Relaxed structures: R-3m Sr3V2O8(01-12) on Fm-3m Mg2Si(110)

2 cells of Sr3V2O8(01-12) on 3 of Mg2Si(110), with [01-1-1] along [1-1-2]; the film is strained by +4.0% and −1.9% in the plane and −1.0% along its normal. The learned potential PET-MAD placed the film on the substrate, for up to three pairs of terminations. DFT then relaxed up to 6 Å on each side of the interface, with the rest of the substrate held and the rest of the film rigid, and the same atoms of each slab alone.

The interface (60 Mg, 80 O, 30 Si, 30 Sr and 20 V atoms), relaxed in r2SCAN+rVV10:
220
Lattice="4.4702 6.3218 0 -8.9404 6.3218 0 0 0 57.6" pbc="T T F"
Si -2.237 3.16 6.966
Si 2.233 3.16 6.966
Si -2.237 9.482 6.966
Mg -0.001 1.705 7.081
Mg -4.471 4.61 7.086
Mg -0.001 4.61 7.086
Mg -4.471 8.026 7.081
Mg -0.001 8.026 7.081
Mg -4.471 10.932 7.086
Si 0.001 0.001 9.182
Mg -2.234 1.607 9.203
Mg -2.233 4.716 9.204
Mg 2.237 4.716 9.204
Si -4.469 6.322 9.182
Si 0.001 6.322 9.182
Mg -6.704 7.928 9.203
Mg -2.234 7.928 9.203
Mg -2.234 11.038 9.204
Mg 0 1.58 11.456
Si -2.235 3.161 11.456
Si 2.235 3.161 11.456
Mg -4.47 4.741 11.456
Mg 0 4.741 11.456
Mg -4.47 7.902 11.456
Mg 0 7.902 11.456
Si -2.235 9.483 11.456
Mg -4.47 11.063 11.456
Si 0 0 13.691
Mg -2.235 1.58 13.691
Mg -6.705 4.741 13.691
Mg -2.235 4.741 13.691
Mg 2.235 4.741 13.691
Si -4.47 6.322 13.691
Si 0 6.322 13.691
Mg -6.705 7.902 13.691
Mg -2.235 7.902 13.691
Mg 0 1.58 15.926
Si -2.235 3.161 15.926
Si 2.235 3.161 15.926
Mg -4.47 4.741 15.926
Mg 0 4.741 15.926
Mg -4.47 7.902 15.926
Mg 0 7.902 15.926
Si -2.235 9.483 15.926
Mg -4.47 11.063 15.926
Si 0 0 18.161
Mg -2.235 1.58 18.161
Mg -6.705 4.741 18.161
Mg -2.235 4.741 18.161
Mg 2.235 4.741 18.161
Si -4.47 6.322 18.161
Si 0 6.322 18.161
Mg -6.705 7.902 18.161
Mg -2.235 7.902 18.161
Mg 0 1.58 20.396
Si -2.235 3.161 20.396
Si 2.235 3.161 20.396
Mg -4.47 4.741 20.396
Mg 0 4.741 20.396
Mg -4.47 7.902 20.396
Mg 0 7.902 20.396
Si -2.235 9.483 20.396
Mg -4.47 11.063 20.396
Mg -2.233 1.591 22.642
Mg -6.726 4.756 22.628
Mg -2.249 4.75 22.623
Si -4.488 6.34 22.582
Si -0.001 6.323 22.625
Mg -6.734 7.911 22.649
Si 0.001 0.01 22.656
Mg 2.246 4.757 22.665
Mg -2.218 7.9 22.659
Mg -4.471 4.694 24.753
Mg -0.076 4.725 24.844
Mg -4.488 7.923 24.787
Si -2.273 3.144 24.866
Mg 0.1 7.829 24.933
Mg -4.403 11.147 24.941
Mg -0.101 1.608 24.977
Si 2.232 3.173 24.957
Si -2.237 9.522 24.976
Mg 2.264 5.129 26.742
Mg -2.236 7.663 26.827
Si -4.47 6.223 26.857
Mg -2.264 4.712 27.033
Mg -6.598 7.77 27.108
Si -0.112 0.228 27.249
Si -0.051 6.219 27.162
Mg -2.42 11.162 27.42
Mg 1.981 7.968 27.627
O -2.032 3.512 28.615
O -6.535 7.748 29.18
Sr 0.431 3.352 29.421
O -2.629 11.276 29.444
Sr -4.111 6.576 29.751
O 1.097 7.925 29.802
V -2.805 3.138 30.162
V -7.195 6.54 30.2
O -3.99 4.228 30.787
O 0.4 0.899 31.013
O 2.349 3.89 30.996
O -2.053 7.109 30.987
O 0.149 5.291 31.097
O -4.21 8.613 31.114
Sr -1.903 9.68 31.232
O -1.584 2.926 31.336
Sr 2.485 6.427 31.285
O -6.074 6.253 31.484
V -0.838 6.388 31.937
V -5.312 9.598 31.946
O -4.426 10.887 32.642
O 0.121 7.6 32.697
Sr 0.388 3.399 32.934
Sr -4.087 6.572 33.041
O -1.655 5.447 33.133
O -6.057 8.645 33.17
O -5.589 4.282 33.446
O -1.153 1.165 33.472
Sr -7.571 6.415 33.608
Sr -3.064 3.191 33.663
O 1.663 5.229 33.939
O -2.821 8.391 33.971
V 2.572 6.478 34.65
V -1.898 9.639 34.65
O 1.173 2.127 35.275
O -1.034 3.711 35.267
O -3.297 5.288 35.275
O -5.504 6.872 35.267
Sr -0.856 6.357 35.466
Sr -5.326 9.518 35.466
O 3.778 5.841 35.674
O 1.581 7.436 35.658
O -0.693 9.002 35.674
O -2.889 10.597 35.658
V 0.178 3.079 36.286
V -4.292 6.24 36.286
O 1.052 4.36 37.011
O -3.418 7.521 37.011
Sr -3.123 3.168 37.245
Sr -7.593 6.329 37.245
O -0.534 2.05 37.461
O -5.004 5.211 37.461
O -0.202 7.307 37.786
O -4.672 10.468 37.786
Sr 2.381 6.195 38.004
Sr -2.089 9.356 38.004
O -1.804 5.006 38.243
O -6.274 8.167 38.243
V -0.918 6.283 38.963
V -5.388 9.444 38.963
O -0.054 0.356 39.58
O -2.317 1.932 39.588
O -4.524 3.517 39.58
O -6.787 5.093 39.588
Sr 0.124 3.002 39.779
Sr -4.346 6.162 39.779
O 2.561 4.081 39.971
O 0.287 5.647 39.987
O -1.909 7.242 39.971
O -4.183 8.808 39.987
V -3.312 2.885 40.599
V -7.783 6.046 40.599
O -2.438 4.166 41.324
O -6.908 7.327 41.324
Sr 2.328 6.135 41.558
Sr -2.143 9.296 41.558
O 0.446 8.178 41.774
O -4.024 11.339 41.774
O 0.778 3.952 42.099
O -3.692 7.113 42.099
Sr -1.109 6.001 42.317
Sr -5.579 9.162 42.317
O -0.824 1.651 42.557
O -5.294 4.812 42.557
V 0.062 2.928 43.277
V -4.408 6.089 43.277
O 3.133 4.898 43.901
O 0.926 6.483 43.893
O -1.337 8.059 43.901
O -3.545 9.644 43.893
Sr -3.366 2.807 44.092
Sr -7.836 5.968 44.092
O 1.267 2.291 44.3
O -0.929 3.886 44.285
O -3.203 5.452 44.3
O -5.399 7.047 44.285
V 2.138 5.851 44.912
V -2.332 9.012 44.912
O 3.053 7.103 45.599
O -1.417 10.264 45.599
Sr -1.139 5.936 45.893
Sr -5.609 9.097 45.893
O 1.356 4.871 46.092
O -3.114 8.032 46.092
O -2.586 3.632 46.436
O -7.056 6.793 46.436
Sr -0.117 2.596 46.574
Sr -4.588 5.757 46.574
O 0.097 7.839 46.904
O -4.373 11 46.904
V -3.391 2.709 47.647
V -7.861 5.87 47.647
O 1.917 2.972 48.069
O -2.554 6.133 48.069
Sr 2.258 5.688 48.306
Sr -2.212 8.849 48.306
O 0.054 0.632 48.468
O -4.417 3.793 48.468
O -2.178 2.007 48.622
O -6.648 5.168 48.622
O -0.131 4.8 48.787
O -4.601 7.961 48.787
V -1.441 5.816 49.371
V -5.911 8.977 49.371
Sr -0.145 2.607 49.937
Sr -4.616 5.768 49.937
O -0.975 7.349 49.861
O -5.446 10.51 49.861
O -2.327 5.015 50.571
O -6.797 8.176 50.571

The strained slab of R-3m Sr3V2O8(01-12) alone (80 O, 30 Sr and 20 V atoms), relaxed in r2SCAN+rVV10:
130
Lattice="4.4702 6.3218 0 -8.9404 6.3218 0 0 0 35.84" pbc="T T F"
O -1.746 4.047 7.109
O -6.513 7.512 7.213
Sr 0.511 3.416 7.749
Sr -4.166 6.703 7.782
O 1.243 8.153 7.838
O -3.326 11.442 7.924
V -2.758 3.375 8.285
V -7.29 6.628 8.437
O -4.114 4.431 8.694
O 0.4 1.315 9.138
O 2.449 4.104 9.127
O -2.085 7.192 9.072
O 0.17 5.405 9.255
O -4.252 8.649 9.27
Sr -1.964 9.871 9.393
Sr 2.424 6.712 9.467
O -6.09 6.27 9.644
O -1.772 3.1 9.695
V -0.863 6.503 10.052
V -5.29 9.713 10.109
O 0.108 7.721 10.778
O -4.327 10.898 10.885
Sr 0.338 3.488 11.125
Sr -4.086 6.658 11.167
O -1.66 5.605 11.288
O -6.1 8.765 11.296
O -5.567 4.348 11.619
O -1.122 1.228 11.655
Sr -7.556 6.494 11.832
Sr -3.09 3.272 11.851
O 1.65 5.322 12.108
O -2.814 8.46 12.152
V 2.575 6.554 12.82
V -1.895 9.715 12.82
O 1.176 2.203 13.445
O -1.031 3.788 13.437
O -3.294 5.364 13.445
O -5.501 6.949 13.437
Sr -0.853 6.433 13.636
Sr -5.323 9.594 13.636
O 3.781 5.918 13.844
O 1.584 7.513 13.828
O -0.689 9.079 13.844
O -2.886 10.674 13.828
V 0.181 3.155 14.456
V -4.289 6.316 14.456
O 1.055 4.437 15.181
O -3.415 7.598 15.181
Sr -3.119 3.245 15.415
Sr -7.589 6.406 15.415
O -0.531 2.127 15.631
O -5.001 5.288 15.631
O -0.199 7.384 15.956
O -4.669 10.544 15.956
Sr 2.384 6.272 16.174
Sr -2.086 9.433 16.174
O -1.8 5.083 16.414
O -6.27 8.244 16.414
V -0.915 6.36 17.133
V -5.385 9.521 17.133
O -0.051 0.432 17.75
O -2.314 2.009 17.758
O -4.521 3.593 17.75
O -6.784 5.169 17.758
Sr 0.127 3.078 17.949
Sr -4.343 6.239 17.949
O 2.564 4.157 18.141
O -1.906 7.318 18.141
O 0.291 5.723 18.157
O -4.179 8.884 18.157
V -3.309 2.961 18.769
V -7.779 6.122 18.769
O -2.435 4.242 19.494
O -6.905 7.403 19.494
Sr 2.331 6.211 19.728
Sr -2.139 9.372 19.728
O 0.449 8.254 19.945
O -4.021 11.415 19.945
O 0.781 4.028 20.269
O -3.689 7.189 20.269
Sr -1.106 6.077 20.487
Sr -5.576 9.238 20.487
O -0.82 1.727 20.727
O -5.29 4.888 20.727
V 0.065 3.004 21.447
V -4.405 6.165 21.447
O 3.136 4.975 22.071
O 0.929 6.559 22.063
O -1.334 8.136 22.071
O -3.541 9.72 22.063
Sr -3.363 2.883 22.262
Sr -7.833 6.044 22.262
O 1.271 2.368 22.471
O -0.926 3.963 22.455
O -3.2 5.529 22.471
O -5.396 7.124 22.455
V 2.141 5.927 23.082
V -2.329 9.088 23.082
O 3.057 7.179 23.769
O -1.414 10.34 23.769
Sr -1.136 6.013 24.064
Sr -5.606 9.174 24.064
O 1.359 4.947 24.262
O -3.111 8.108 24.262
O -2.583 3.709 24.606
O -7.053 6.87 24.606
Sr -0.114 2.673 24.744
Sr -4.584 5.833 24.744
O 0.101 7.915 25.074
O -4.37 11.076 25.074
V -3.388 2.786 25.817
V -7.858 5.947 25.817
O 1.92 3.048 26.239
O -2.55 6.209 26.239
Sr 2.262 5.764 26.476
Sr -2.209 8.925 26.476
O 0.057 0.709 26.638
O -4.413 3.87 26.638
O -2.175 2.084 26.792
O -6.645 5.245 26.792
O -0.128 4.877 26.957
O -4.598 8.037 26.957
V -1.438 5.892 27.541
V -5.908 9.053 27.541
O -0.972 7.425 28.031
O -5.442 10.586 28.031
Sr -0.142 2.683 28.107
Sr -4.612 5.844 28.107
O -2.323 5.092 28.741
O -6.793 8.253 28.741
